Relaxed surfaces of Ti4SiN3 (P63/mmc)

Miller indices refer to the conventional cell with roughly a = 3.0 Å, c = 22.6 Å. A slab's termination, or an adsorbate's site, needn't be the most stable one. Unless it was free, the lattice is the bulk crystal's, which may come from another functional.

A (0001) slab (6 N, 2 Si and 8 Ti atoms), relaxed in r2SCAN with the first 13 atoms held:
16
Lattice="2.9899 0 0 -1.4949 2.5893 0 0 0 35.1883" pbc="T T F"
Ti 0 0 6.127
N 0 1.726 7.231
Ti 1.495 0.863 8.452
N 0 0 9.709
Ti 0 1.726 10.952
N 1.495 0.863 12.157
Ti 0 0 13.318
Si 0 1.726 15.336
Ti 0 0 17.353
N 1.495 0.863 18.514
Ti 0 1.726 19.719
N 0 0 20.962
Ti 1.495 0.863 22.205
N 0 1.726 23.427
Ti 0 0 24.561
Si 1.495 0.863 26.727

A (0001) slab with O added as an adsorbate (18 N, 1 O, 6 Si and 24 Ti atoms), relaxed in r2SCAN with the first 39 atoms held:
49
Lattice="0 5.1787 0 -4.4848 2.5893 0 0 0 35.1883" pbc="T T F"
Si -1.495 0.863 5.973
Si -2.99 3.452 5.973
Si 0 3.452 5.973
Ti 0 0 8.135
Ti -1.495 2.589 8.135
Ti -2.99 5.179 8.135
N -2.99 1.726 9.278
N 0 1.726 9.278
N -1.495 4.316 9.278
Ti -1.495 0.863 10.484
Ti -2.99 3.452 10.484
Ti 0 3.452 10.484
N 0 0 11.726
N -1.495 2.589 11.726
N -2.99 5.179 11.726
Ti -2.99 1.726 12.969
Ti 0 1.726 12.969
Ti -1.495 4.316 12.969
N -1.495 0.863 14.175
N -2.99 3.452 14.175
N 0 3.452 14.175
Ti 0 0 15.336
Ti -1.495 2.589 15.336
Ti -2.99 5.179 15.336
Si -2.99 1.726 17.353
Si 0 1.726 17.353
Si -1.495 4.316 17.353
Ti 0 0 19.37
Ti -1.495 2.589 19.37
Ti -2.99 5.179 19.37
N -1.495 0.863 20.531
N -2.99 3.452 20.531
N 0 3.452 20.531
Ti -2.99 1.726 21.736
Ti 0 1.726 21.736
Ti -1.495 4.316 21.736
N 0 0 22.979
N -1.495 2.589 22.979
N -2.99 5.179 22.979
Ti -1.496 0.863 24.233
Ti -2.99 3.453 24.233
Ti 0 3.453 24.207
N -0.001 1.728 25.449
N -1.494 4.315 25.448
N -2.992 6.905 25.449
Ti -1.421 2.633 26.593
Ti -0.001 5.093 26.593
Ti -3.066 5.222 26.593
O 0 3.453 27.673

A (0001) slab with O added as an adsorbate (18 N, 1 O, 6 Si and 24 Ti atoms), relaxed in r2SCAN with the first 39 atoms held:
49
Lattice="0 5.1787 0 -4.4848 2.5893 0 0 0 35.1883" pbc="T T F"
Si -1.495 0.863 5.973
Si -2.99 3.452 5.973
Si 0 3.452 5.973
Ti 0 0 8.135
Ti -1.495 2.589 8.135
Ti -2.99 5.179 8.135
N -2.99 1.726 9.278
N 0 1.726 9.278
N -1.495 4.316 9.278
Ti -1.495 0.863 10.484
Ti -2.99 3.452 10.484
Ti 0 3.452 10.484
N 0 0 11.726
N -1.495 2.589 11.726
N -2.99 5.179 11.726
Ti -2.99 1.726 12.969
Ti 0 1.726 12.969
Ti -1.495 4.316 12.969
N -1.495 0.863 14.175
N -2.99 3.452 14.175
N 0 3.452 14.175
Ti 0 0 15.336
Ti -1.495 2.589 15.336
Ti -2.99 5.179 15.336
Si -2.99 1.726 17.353
Si 0 1.726 17.353
Si -1.495 4.316 17.353
Ti 0 0 19.37
Ti -1.495 2.589 19.37
Ti -2.99 5.179 19.37
N -1.495 0.863 20.531
N -2.99 3.452 20.531
N 0 3.452 20.531
Ti -2.99 1.726 21.736
Ti 0 1.726 21.736
Ti -1.495 4.316 21.736
N 0 0 22.979
N -1.495 2.589 22.979
N -2.99 5.179 22.979
Ti -1.47 0.849 24.251
Ti -0.025 3.438 24.251
Ti -2.99 3.481 24.251
N -2.99 1.726 25.311
N 0 1.726 25.488
N -1.495 4.316 25.488
Ti -4.39 2.535 26.598
Ti -1.59 2.535 26.598
Ti -2.99 5.288 26.598
O -2.99 1.726 27.744
